Relaxed structures from a DFT study of an O vacancy near the interface of HfO2/SiO2 on Si(001)

They can include metastable forms and reference structures, such as a clean host or a free molecule. Learned potentials proposed many of the starting structures, and made any amorphous part.

A periodic cell (H4Hf33O129Si122), relaxed in r2SCAN:
288
Lattice="10.8885 0 0 0 10.8885 0 1.0762 -0.3654 37.9438" pbc="T T T"
O 2.86 2.734 0.127
O 8.323 8.117 0.181
Si 9.469 9.271 0.247
Si 4.041 3.858 0.271
Si 1.597 1.738 0.403
Si 2.011 7.052 0.359
Si 4.109 9.392 0.405
Si 7.206 6.975 0.48
Si 7.518 1.802 0.554
Si 9.189 3.583 0.591
Si 0.249 8.151 1.528
Si 2.832 0.056 1.601
Si 5.681 2.784 1.64
Si 8.492 0.024 1.7
Si 3.036 5.467 1.705
Si 5.64 8.199 1.73
Si 0.108 2.769 1.841
Si 8.314 5.389 1.783
Si 4.277 1.382 2.965
Si 9.791 6.799 2.986
Si 1.536 9.534 2.987
Si 7.041 9.578 3.035
Si 6.933 4.107 3.147
Si 1.568 4.163 3.059
Si 4.349 6.808 3.117
Si 9.79 1.299 3.182
Si 5.636 0.031 4.375
Si 2.935 2.743 4.367
Si 8.356 2.71 4.432
Si 0.221 5.494 4.431
Si 2.919 8.193 4.377
Si 8.41 8.171 4.36
Si 5.652 5.471 4.524
Si 0.263 10.841 4.484
Si 1.612 1.377 5.782
Si 6.987 1.367 5.776
Si 4.257 4.086 5.795
Si 9.74 4.096 5.769
Si 1.574 6.85 5.777
Si 7.063 6.841 5.798
Si 4.291 9.547 5.757
Si 9.74 9.503 5.789
Si 8.367 0.001 7.111
Si 0.22 2.732 7.129
Si 5.642 2.735 7.134
Si 2.916 5.476 7.132
Si 5.667 8.195 7.135
Si 2.957 0.022 7.155
Si 8.398 5.454 7.159
Si 0.211 8.164 7.159
Si 4.32 1.384 8.521
Si 9.722 1.366 8.477
Si 1.568 4.119 8.492
Si 7.004 4.087 8.496
Si 4.3 6.814 8.494
Si 9.749 6.812 8.536
Si 1.575 9.533 8.498
Si 7.033 9.55 8.505
Si 11.061 -0.018 9.832
Si 2.961 2.788 9.838
Si 5.698 0.03 9.87
Si 8.351 2.712 9.855
Si 11.102 5.448 9.886
Si 5.656 5.45 9.866
Si 2.955 8.186 9.86
Si 8.372 8.18 9.882
Si 1.568 1.383 11.076
Si 9.686 4.091 11.201
Si 1.587 6.826 11.223
Si 6.995 6.819 11.234
Si 4.358 9.543 11.204
Si 7.03 1.363 11.293
Si 4.324 4.108 11.278
Si 9.71 9.539 11.274
Si 2.972 0.092 12.413
Si 11.064 2.658 12.433
Si 2.969 5.519 12.609
Si 8.348 5.467 12.594
Si 5.684 8.188 12.641
Si 11.112 8.177 12.592
Si 8.331 -0.037 12.706
Si 5.683 2.732 12.67
Si 1.53 4.044 13.71
Si 1.673 9.611 13.758
Si 4.281 1.318 13.949
Si 9.792 1.327 13.932
Si 7.022 4.121 14.047
Si 9.739 6.823 13.96
Si 4.255 6.924 14.055
Si 7.004 9.485 14.174
Si 2.618 2.526 15.076
Si 10.951 5.185 15.087
Si 0.56 0.187 15.177
Si 8.745 2.967 15.204
Si 3.275 8.773 15.239
Si 5.851 5.77 15.318
Si 5.092 10.403 15.259
Si 8.242 7.853 15.494
O 1.567 1.396 15.625
O 9.862 4.082 15.695
O 7.059 6.768 15.783
H 0.87 5.799 16.165
O 3.029 3.363 16.409
O 8.216 2.182 16.538
O 11.194 10.249 16.575
H 5.368 -0.052 16.659
O 5.097 5.418 16.721
O 2.477 8.646 16.702
O 8.892 8.111 16.989
Si 1.272 9.359 17.552
O 6.483 3.56 17.853
Si 7.865 2.73 18.02
Si 2.588 3.393 17.965
O 10.033 5.923 17.965
O 1.066 3.986 18.128
Si 5.316 4.649 18.115
Si 9.771 7.507 18.231
O 11.21 8.255 18.252
O 2.696 1.898 18.548
O 9.218 3.493 18.543
O 3.834 4.211 18.643
Si 10.494 4.526 18.662
O 1.959 10.265 18.705
O 7.426 1.537 18.992
O 5.964 5.564 19.284
Si 2.085 0.774 19.518
O 9.006 7.696 19.671
O 0.595 1.32 19.892
O 6.684 10.076 19.969
Si 7.558 0.539 20.243
O 10.697 4.835 20.231
O 9.161 0.266 20.374
Si 6.357 5.209 20.813
O 2.951 0.599 20.866
Si 10.395 1.051 21.027
O 7.825 4.619 21.14
Si 9.163 7.736 21.323
Hf 6.004 8.818 21.307
O 5.277 4.144 21.425
O 6.29 6.671 21.514
O 7.136 1.189 21.655
O 3.272 5.78 21.659
O 10.247 8.811 21.749
Hf 9.712 4.476 21.839
O 10.038 2.444 21.872
O 4.151 8.267 21.931
O 1.561 7.722 22.136
O 7.803 8.521 22.092
O 2.835 3.165 22.164
Si 3.886 4.377 22.188
O 11.002 0.26 22.307
Si 3.018 7.201 22.376
O 5.376 10.312 22.568
Hf 3.15 1.033 22.782
O 11.291 4.875 23.121
Hf 0.668 9.228 23.132
Hf 7.561 6.651 23.306
O 2.575 9.978 23.289
Hf 6.577 0.861 23.527
O 4.902 1.974 23.569
O 1.57 1.822 23.702
O 3.836 4.61 23.846
O 6.462 5.004 23.819
Hf 10.43 1.538 23.942
O 8.864 4.93 23.869
O 8.416 2.023 23.994
Hf 1.835 3.841 24.15
O 3.334 7.21 24.053
O 5.871 7.618 24.063
Hf 4.432 9.204 24.108
Hf 10.43 6.044 24.745
O 11.46 7.83 24.671
O 10.633 10.614 24.731
O 8.729 7.45 24.759
O 6.219 10.164 24.882
Hf 7.5 3.623 25.006
Hf 5.038 5.93 24.983
O 3.713 0.356 25.05
O 10.984 3.096 25.228
O 6.585 1.695 25.527
O 1.38 5.483 25.468
Hf 4.537 2.213 25.703
O 2.706 3.02 25.869
O 5.587 4.019 25.936
Hf 2.161 7.326 26.009
O 3.71 8.79 26.021
O 6.702 6.276 26.322
O 3.761 6.033 26.509
O 8.602 9.778 26.508
O 9.766 5.994 26.605
Hf 6.817 -0.237 26.746
O 1.452 0.793 26.839
Hf 8.293 7.593 26.765
Hf 10.52 10.434 26.785
O 7.998 3.77 26.896
O 1.278 9.134 26.862
Hf 3.017 10.489 26.894
O 9.923 1.469 27.018
Hf 0.933 2.733 27.136
O 4.69 0.909 27.34
O 6.495 8.826 27.547
Hf 6.507 4.925 27.892
O 9.972 7.949 28.004
O 1.945 6.915 28.068
O 7.264 1.145 28.177
O 10.388 3.926 28.193
O 2.242 3.793 28.302
Hf 8.876 2.505 28.37
O 4.9 3.685 28.46
Hf 3.378 5.478 28.49
O 8.016 6.187 28.548
Hf 9.946 5.865 28.749
O 5.221 6.4 28.845
O 2.767 9.734 28.858
O 10.611 10.343 28.866
Hf 0.83 8.521 28.967
Hf 5.593 1.888 29.194
O 0.915 1.878 29.339
O 7.298 3.479 29.395
Hf 5.765 8.339 29.38
O 5.405 10.497 29.647
O 3.723 1.516 29.886
O 11.061 6.949 30.105
Hf 2.349 2.977 30.189
O 9.271 1.887 30.265
O 2.888 5.119 30.371
O 7.378 8.218 30.362
Hf 3.601 10.373 30.512
Hf 10.895 0.499 30.577
O 9.535 4.672 30.733
O 4.403 8.483 30.88
O 0.916 9.371 30.876
O 5.849 2.506 31.229
Hf 7.924 3.25 31.388
O 1.939 0.866 31.595
O 1.051 3.692 31.65
Si 7.707 8.413 31.932
Si 10.574 4.51 31.952
O 3.502 3.39 32.057
O 7.068 4.934 32.068
Hf 11.161 7.876 32.131
O 2.392 7.218 32.247
O 9.169 7.85 32.193
O 9.877 0.101 32.269
O 7.458 9.96 32.308
Si 4.828 2.604 32.503
Hf 2.511 5.19 32.453
O 7.806 1.715 32.623
O 11.232 5.822 32.613
O 6.498 7.596 32.748
O 3.201 9.844 32.689
Si 8.405 0.254 32.916
O 4.252 1.122 32.872
O 4.72 5.951 32.935
Hf 4.051 7.96 32.949
Si 2.738 0.482 32.984
O 9.754 3.601 33.057
Si 6.37 5.944 33.084
O 5.436 3.317 33.838
O 11.19 8.726 33.922
O 1.918 0.784 34.306
O 2.432 5.206 34.414
O 8.261 0.073 34.54
O 7.18 5.841 34.499
Si 9.976 3.446 34.719
O 3.409 7.625 34.806
O 11.501 2.889 35.059
O 8.78 2.519 35.248
O 9.251 7.473 35.232
O 3.481 2.543 35.319
O 9.633 4.921 35.272
Si 1.949 1.962 35.433
Si 5.108 2.8 35.366
Si 2.436 6.46 35.433
Si 10.748 8.144 35.353
O 6.193 1.572 35.513
Si 8.478 6.066 35.464
Si 7.807 1.248 35.552
O 11.817 6.986 35.721
O 5.436 3.808 36.608
O 10.802 9.228 36.593
O 1.858 1.274 36.898
O 2.866 5.894 36.897
O 7.859 5.999 36.965
O 8.155 0.788 37.051
H 5.835 9.599 37.139
H 10.751 3.641 37.205
O 4.104 7.891 37.869

A periodic cell (H4Hf33O129Si122, charge +2), relaxed in r2SCAN:
288
Lattice="10.8885 0 0 0 10.8885 0 1.0762 -0.3654 37.9438" pbc="T T T"
O 2.855 2.748 0.176
Si 4.04 3.866 0.244
O 8.328 8.125 0.228
Si 9.471 9.276 0.219
Si 2.016 7.05 0.323
Si 1.592 1.743 0.383
Si 4.119 9.401 0.38
Si 7.523 1.808 0.519
Si 7.21 6.973 0.458
Si 9.199 3.594 0.565
Si 0.256 8.153 1.53
Si 2.839 0.062 1.598
Si 5.687 2.788 1.639
Si 8.492 0.033 1.698
Si 3.036 5.473 1.708
Si 5.643 8.205 1.725
Si 0.102 2.775 1.843
Si 8.323 5.387 1.782
Si 4.281 1.388 2.95
Si 1.57 4.165 3.043
Si 9.796 6.802 2.97
Si 1.538 9.541 2.974
Si 7.045 9.581 3.018
Si 6.935 4.112 3.138
Si 4.348 6.817 3.103
Si 9.786 1.306 3.176
Si 5.641 0.038 4.375
Si 2.938 2.746 4.372
Si 8.355 2.718 4.442
Si 0.22 5.495 4.433
Si 2.919 8.202 4.383
Si 8.413 8.174 4.362
Si 5.649 5.475 4.523
Si 0.262 10.844 4.484
Si 4.294 9.555 5.749
Si 1.61 1.379 5.775
Si 6.988 1.37 5.773
Si 4.259 4.091 5.79
Si 9.741 4.101 5.766
Si 7.062 6.843 5.788
Si 1.575 6.851 5.769
Si 9.743 9.506 5.783
Si 8.369 0.002 7.121
Si 0.22 2.735 7.139
Si 5.643 2.738 7.144
Si 2.917 5.478 7.141
Si 5.668 8.198 7.141
Si 2.957 0.026 7.162
Si 8.396 5.458 7.167
Si 0.211 8.166 7.166
Si 4.318 1.387 8.521
Si 9.721 1.369 8.477
Si 1.568 4.121 8.493
Si 7.005 4.091 8.498
Si 4.302 6.817 8.492
Si 9.746 6.816 8.534
Si 1.576 9.536 8.495
Si 7.032 9.551 8.504
Si 11.06 -0.017 9.845
Si 5.697 0.032 9.883
Si 8.35 2.714 9.872
Si 2.96 2.789 9.854
Si 5.655 5.454 9.881
Si 11.102 5.451 9.896
Si 2.955 8.189 9.872
Si 8.37 8.18 9.896
Si 1.569 1.38 11.082
Si 9.687 4.096 11.204
Si 1.587 6.829 11.225
Si 6.995 6.822 11.242
Si 4.361 9.54 11.207
Si 7.027 1.362 11.3
Si 4.324 4.109 11.285
Si 9.707 9.541 11.278
Si 2.971 0.092 12.438
Si 11.065 2.659 12.456
Si 2.967 5.522 12.623
Si 8.348 5.466 12.619
Si 11.109 8.175 12.607
Si 8.327 -0.039 12.722
Si 5.681 2.734 12.69
Si 5.685 8.191 12.664
Si 1.527 4.054 13.717
Si 1.673 9.604 13.762
Si 9.79 1.322 13.934
Si 4.282 1.319 13.964
Si 9.74 6.824 13.971
Si 7.02 4.119 14.057
Si 4.247 6.93 14.061
Si 7.002 9.488 14.188
Si 2.612 2.537 15.101
Si 10.957 5.19 15.119
Si 0.557 0.179 15.202
Si 8.743 2.958 15.234
Si 5.843 5.769 15.348
Si 3.269 8.776 15.27
Si 5.096 10.413 15.288
Si 8.248 7.854 15.524
O 1.559 1.397 15.609
O 9.865 4.076 15.679
O 7.06 6.768 15.762
H 0.881 5.803 16.188
O 3.016 3.376 16.418
O 8.21 2.168 16.546
O 11.195 10.232 16.578
H 5.386 -0.041 16.682
O 5.082 5.43 16.734
O 2.467 8.637 16.709
O 8.895 8.109 16.999
Si 1.267 9.352 17.584
O 6.475 3.565 17.809
O 10.029 5.916 17.946
Si 7.85 2.73 18.037
Si 2.577 3.394 17.989
O 1.055 3.987 18.119
Si 5.313 4.646 18.133
Si 9.766 7.493 18.259
O 11.205 8.243 18.257
O 2.688 1.889 18.533
O 9.209 3.495 18.523
O 3.829 4.21 18.646
Si 10.485 4.527 18.678
O 1.965 10.268 18.704
O 7.392 1.544 18.996
O 5.976 5.557 19.284
Si 2.088 0.777 19.534
O 8.991 7.68 19.676
O 0.598 1.32 19.889
O 6.683 10.071 19.959
Si 7.553 0.533 20.246
O 10.69 4.846 20.233
O 9.162 0.28 20.333
Si 6.366 5.21 20.823
O 2.965 0.598 20.864
Si 10.388 1.051 21.022
O 7.832 4.608 21.122
Si 9.16 7.737 21.339
Hf 6.003 8.824 21.318
O 5.28 4.146 21.419
O 6.305 6.676 21.509
O 7.147 1.177 21.659
O 3.275 5.777 21.652
O 10.258 8.813 21.714
O 10.033 2.447 21.859
Hf 9.707 4.472 21.855
O 4.152 8.263 21.92
O 1.562 7.719 22.125
O 7.808 8.534 22.099
O 2.84 3.161 22.156
Si 3.888 4.375 22.187
O 10.984 0.257 22.3
Si 3.018 7.199 22.369
O 5.366 10.319 22.568
Hf 3.156 1.034 22.792
O 11.292 4.877 23.116
Hf 0.667 9.222 23.122
Hf 7.559 6.663 23.32
O 2.568 9.976 23.28
Hf 6.577 0.86 23.534
O 4.906 1.979 23.571
O 1.566 1.821 23.692
O 3.834 4.609 23.842
O 6.462 5.009 23.811
Hf 10.427 1.534 23.94
O 8.863 4.935 23.861
O 8.414 2.029 23.988
O 3.333 7.21 24.046
Hf 1.834 3.84 24.146
O 5.867 7.624 24.058
Hf 4.425 9.205 24.107
Hf 10.432 6.042 24.746
O 11.461 7.826 24.66
O 10.632 10.61 24.724
O 8.735 7.455 24.762
O 6.213 10.163 24.882
O 3.707 0.358 25.038
Hf 7.497 3.624 25.003
Hf 5.034 5.93 24.978
O 10.981 3.098 25.221
O 6.586 1.693 25.529
O 1.38 5.481 25.466
Hf 4.537 2.217 25.703
O 2.703 3.018 25.864
O 5.585 4.02 25.93
Hf 2.159 7.326 26.002
O 3.706 8.79 26.016
O 6.703 6.272 26.314
O 3.76 6.035 26.505
O 8.599 9.777 26.506
O 9.765 5.988 26.604
Hf 6.814 -0.243 26.746
O 1.446 0.794 26.836
Hf 8.291 7.594 26.765
Hf 10.515 10.434 26.776
O 7.994 3.767 26.895
O 1.272 9.132 26.855
Hf 3.012 10.49 26.885
O 9.919 1.47 27.009
Hf 0.927 2.734 27.125
O 4.684 0.906 27.335
O 6.498 8.815 27.543
Hf 6.503 4.924 27.885
O 9.968 7.943 28.002
O 1.935 6.909 28.062
O 7.26 1.138 28.176
O 10.384 3.92 28.194
O 2.238 3.789 28.299
Hf 8.87 2.5 28.36
O 4.895 3.676 28.451
Hf 3.371 5.476 28.478
O 8.012 6.181 28.547
Hf 9.942 5.861 28.74
O 5.215 6.393 28.842
O 2.761 9.726 28.846
O 10.606 10.34 28.861
Hf 0.827 8.52 28.955
Hf 5.588 1.883 29.18
O 0.912 1.873 29.341
O 7.291 3.472 29.39
Hf 5.767 8.331 29.373
O 5.395 10.479 29.634
O 3.723 1.507 29.892
O 11.053 6.949 30.108
Hf 2.348 2.97 30.18
O 9.262 1.881 30.264
O 2.884 5.12 30.367
O 7.38 8.216 30.361
Hf 3.593 10.362 30.496
Hf 10.889 0.495 30.567
O 9.529 4.662 30.738
O 4.401 8.472 30.88
O 0.924 9.369 30.868
O 5.853 2.49 31.227
Hf 7.921 3.241 31.373
O 1.938 0.863 31.598
O 1.054 3.69 31.648
Si 10.575 4.506 31.947
Si 7.706 8.415 31.928
O 3.504 3.389 32.053
O 7.071 4.925 32.072
Hf 11.157 7.869 32.102
O 2.389 7.217 32.248
O 9.166 7.857 32.209
O 9.879 0.094 32.269
O 7.45 9.962 32.309
Hf 2.509 5.189 32.431
Si 4.827 2.599 32.491
O 7.811 1.722 32.644
O 11.229 5.819 32.612
O 6.497 7.595 32.747
O 3.209 9.842 32.692
Si 8.406 0.253 32.906
O 4.25 1.13 32.902
O 4.719 5.946 32.936
Hf 4.054 7.959 32.927
Si 2.741 0.478 32.978
O 9.766 3.595 33.066
Si 6.369 5.943 33.072
O 5.435 3.319 33.831
O 11.208 8.713 33.915
O 1.922 0.781 34.309
O 2.422 5.195 34.41
O 8.267 0.066 34.539
O 7.18 5.841 34.498
Si 9.981 3.444 34.711
O 3.417 7.623 34.81
O 11.502 2.89 35.083
O 8.795 2.518 35.276
Si 5.11 2.797 35.344
O 9.637 4.914 35.287
O 9.259 7.47 35.255
Si 10.762 8.133 35.332
Si 1.951 1.963 35.418
O 3.485 2.542 35.352
Si 8.483 6.061 35.442
Si 2.441 6.458 35.405
Si 7.811 1.248 35.53
O 6.198 1.579 35.527
O 11.83 6.992 35.756
O 5.434 3.808 36.603
O 10.8 9.229 36.585
O 1.856 1.276 36.901
O 2.879 5.884 36.885
O 8.144 0.778 37.047
O 7.865 5.998 36.96
H 5.842 9.608 37.117
H 10.792 3.679 37.203
O 4.109 7.897 37.883

A periodic cell (H4Hf33O129Si122, charge +1, net moment 1 μB), relaxed in r2SCAN:
288
Lattice="10.8885 0 0 0 10.8885 0 1.0762 -0.3654 37.9438" pbc="T T T"
O 2.873 2.753 0.103
O 8.332 8.13 0.153
Si 9.477 9.284 0.241
Si 4.054 3.875 0.264
Si 1.615 1.754 0.396
Si 2.02 7.065 0.365
Si 4.115 9.404 0.39
Si 7.532 1.817 0.549
Si 7.218 6.985 0.462
Si 9.201 3.597 0.578
Si 0.256 8.166 1.523
Si 2.844 0.071 1.59
Si 5.692 2.798 1.629
Si 8.502 0.037 1.694
Si 3.05 5.481 1.703
Si 5.649 8.211 1.711
Si 0.121 2.786 1.829
Si 8.326 5.404 1.769
Si 4.286 1.399 2.955
Si 9.796 6.815 2.977
Si 1.544 9.554 2.977
Si 7.046 9.591 3.021
Si 6.943 4.125 3.134
Si 1.576 4.18 3.051
Si 4.362 6.826 3.108
Si 9.801 1.317 3.171
Si 8.415 8.188 4.348
Si 5.643 0.048 4.362
Si 8.364 2.729 4.418
Si 2.943 2.761 4.358
Si 0.228 5.513 4.421
Si 2.927 8.212 4.364
Si 0.271 -0.029 4.474
Si 5.662 5.488 4.514
Si 4.296 9.567 5.744
Si 1.619 1.396 5.771
Si 6.993 1.387 5.761
Si 4.265 4.106 5.784
Si 9.745 4.116 5.756
Si 1.58 6.872 5.763
Si 7.071 6.86 5.787
Si 9.745 9.522 5.775
Si 2.962 0.042 7.144
Si 8.373 0.022 7.095
Si 0.225 2.753 7.114
Si 5.647 2.752 7.123
Si 2.922 5.498 7.116
Si 8.405 5.475 7.147
Si 0.216 8.186 7.147
Si 5.672 8.215 7.12
Si 4.321 1.404 8.514
Si 9.725 1.387 8.46
Si 1.575 4.14 8.474
Si 7.008 4.109 8.482
Si 4.3 6.84 8.478
Si 9.757 6.834 8.523
Si 1.576 9.559 8.487
Si 7.034 9.575 8.486
Si 11.068 0.016 9.822
Si 8.356 2.732 9.838
Si 2.96 2.811 9.829
Si 5.65 5.47 9.844
Si 2.954 8.212 9.847
Si 5.699 0.047 9.859
Si 11.114 5.467 9.869
Si 8.376 8.208 9.859
Si 1.566 1.418 11.083
Si 9.703 4.103 11.179
Si 1.596 6.844 11.21
Si 6.992 6.844 11.195
Si 4.35 9.569 11.197
Si 7.026 1.391 11.275
Si 4.321 4.132 11.267
Si 9.711 9.572 11.25
Si 2.976 0.133 12.417
Si 11.07 2.694 12.457
Si 8.35 5.486 12.532
Si 2.973 5.54 12.61
Si 5.674 8.193 12.611
Si 11.111 8.201 12.557
Si 8.332 -0.001 12.68
Si 5.677 2.757 12.658
Si 1.532 4.093 13.749
Si 1.673 9.626 13.731
Si 9.774 1.357 13.942
Si 9.716 6.843 13.893
Si 4.273 1.373 13.97
Si 7.037 4.158 13.998
Si 4.277 6.921 14.062
Si 6.98 9.517 14.107
Si 0.556 0.201 15.143
Si 2.6 2.567 15.129
Si 10.92 5.247 15.084
Si 8.732 3.028 15.196
Si 3.295 8.787 15.192
Si 5.093 10.428 15.231
Si 5.887 5.762 15.327
Si 8.208 7.891 15.379
O 1.554 1.408 15.6
O 9.841 4.14 15.71
O 7.057 6.805 15.816
H 0.781 5.9 16.183
O 8.143 2.306 16.549
O 2.921 3.316 16.544
H 5.388 -0.072 16.643
O 11.23 10.29 16.566
O 5.195 5.25 16.723
O 2.508 8.643 16.662
O 8.957 8.268 16.803
Si 1.341 9.406 17.502
O 9.881 6.114 18.045
Si 7.851 2.757 18.061
O 6.339 3.346 18.135
Si 2.432 3.471 18.074
Si 9.752 7.726 18.105
O 0.956 4.19 18.177
Si 5.264 4.564 18.169
O 11.242 8.344 18.229
O 9.099 3.678 18.564
O 2.101 10.308 18.622
O 3.753 4.235 18.703
Si 10.378 4.715 18.713
O 2.324 2.047 18.82
O 7.739 1.434 18.993
O 5.962 5.545 19.275
O 8.894 8.216 19.435
Si 1.947 0.697 19.604
O 6.394 10.124 19.916
O 11.25 0.753 20.004
Si 7.333 0.515 20.221
O 10.57 4.996 20.288
O 8.889 -0.187 20.582
Si 6.282 5.321 20.833
Si 9.004 8.971 20.849
O 2.813 0.562 20.958
Si 10.16 0.894 21.15
Hf 5.772 8.84 21.306
O 9.676 2.404 21.363
O 7.801 5.031 21.37
O 5.285 4.184 21.46
O 6.102 6.79 21.489
O 6.996 1.228 21.603
O 10.351 8.831 21.604
O 3.228 5.733 21.711
Hf 9.694 4.329 21.859
O 3.947 8.285 21.88
O 7.761 8.641 21.871
O 2.857 3.11 22.255
Si 3.887 4.351 22.253
O 1.422 7.572 22.307
Si 2.92 7.148 22.423
O 10.537 0.3 22.591
O 5.25 10.333 22.577
Hf 3.082 1.002 22.869
O 11.255 4.667 23.103
Hf 7.6 6.592 23.14
Hf 11.47 9.179 23.22
O 2.44 9.936 23.327
Hf 6.548 0.84 23.535
O 4.897 1.961 23.608
O 1.423 1.755 23.713
O 6.477 5.047 23.826
O 3.845 4.595 23.898
O 8.858 4.785 23.894
O 8.465 1.966 23.962
O 5.859 7.655 23.967
O 3.334 7.202 24.076
Hf 4.376 9.181 24.14
Hf 1.821 3.779 24.2
Hf 10.39 1.405 24.443
Hf 10.407 5.994 24.667
O 8.645 7.358 24.7
O 11.408 7.799 24.747
O 6.169 10.156 24.855
O 10.723 10.389 24.888
O 3.664 0.334 25.029
Hf 7.498 3.602 24.985
Hf 5.065 5.967 24.979
O 11.034 3.122 25.382
O 1.395 5.47 25.384
O 6.613 1.662 25.504
Hf 4.568 2.201 25.725
O 2.727 2.945 25.899
O 5.606 4.001 25.925
Hf 2.148 7.276 26.026
O 3.711 8.764 26.035
O 6.674 6.267 26.338
O 8.515 9.703 26.424
O 3.767 6.007 26.51
O 9.792 6.004 26.577
Hf 8.283 7.55 26.71
Hf 6.754 10.599 26.741
O 9.826 1.323 26.793
O 1.397 0.73 26.854
O 8.028 3.738 26.863
O 1.331 9.077 26.913
Hf 10.439 10.185 26.894
Hf 2.984 10.462 26.903
Hf 1.015 2.678 27.234
O 4.716 0.849 27.316
O 6.451 8.787 27.543
Hf 6.538 4.885 27.885
O 10.015 8.094 27.87
O 1.945 6.854 28.087
O 7.275 1.075 28.157
O 10.394 3.849 28.17
Hf 8.887 2.397 28.29
O 2.304 3.778 28.319
O 4.946 3.641 28.444
Hf 3.427 5.466 28.503
O 8.068 6.17 28.516
Hf 9.982 5.801 28.693
O 5.271 6.355 28.86
O 2.794 9.719 28.873
O 10.644 10.356 28.923
Hf 0.881 8.496 28.997
Hf 5.629 1.843 29.207
O 0.968 1.869 29.33
O 7.363 3.422 29.343
Hf 5.793 8.309 29.396
O 5.445 10.486 29.665
O 3.755 1.497 29.872
O 11.012 6.946 30.049
O 9.313 1.848 30.2
Hf 2.402 2.968 30.22
O 7.425 8.206 30.347
O 2.918 5.1 30.377
Hf 3.639 10.357 30.526
Hf 10.938 0.502 30.615
O 9.588 4.641 30.693
O 4.419 8.459 30.87
O 0.958 9.345 30.894
O 5.882 2.508 31.207
Hf 7.974 3.241 31.352
O 1.989 0.858 31.595
O 1.085 3.66 31.658
Si 10.609 4.492 31.931
Si 7.739 8.395 31.924
O 7.095 4.918 32.026
O 3.543 3.376 32.059
O 2.421 7.206 32.248
O 9.196 7.828 32.195
Hf 11.183 7.864 32.153
O 9.907 0.098 32.279
O 7.492 9.942 32.295
Si 4.877 2.597 32.501
Hf 2.551 5.18 32.472
O 7.837 1.701 32.571
O 11.269 5.809 32.577
O 6.519 7.575 32.72
O 3.248 9.835 32.689
Si 8.423 0.245 32.91
O 4.306 1.109 32.855
O 4.746 5.93 32.923
Si 2.79 0.475 32.991
O 9.768 3.596 33.028
Hf 4.082 7.944 32.96
Si 6.401 5.919 33.061
O 5.479 3.317 33.83
O 11.211 8.73 33.917
O 1.957 0.779 34.3
O 2.447 5.203 34.421
O 8.26 0.078 34.527
O 7.216 5.824 34.467
Si 9.995 3.442 34.7
O 3.434 7.61 34.802
O 11.521 2.882 35.025
O 8.791 2.52 35.215
O 9.662 4.922 35.242
O 9.271 7.472 35.209
O 3.503 2.555 35.289
Si 1.973 1.967 35.423
Si 5.13 2.81 35.365
Si 8.504 6.062 35.447
Si 2.451 6.458 35.444
Si 10.762 8.15 35.355
Si 7.82 1.254 35.549
O 6.207 1.576 35.51
O 11.833 6.992 35.706
O 5.454 3.825 36.597
O 10.817 9.239 36.583
O 1.878 1.287 36.886
O 2.874 5.896 36.904
O 7.881 6 36.943
O 8.181 0.799 37.041
H 5.835 9.61 37.12
H 10.755 3.645 37.185
O 4.106 7.904 37.855
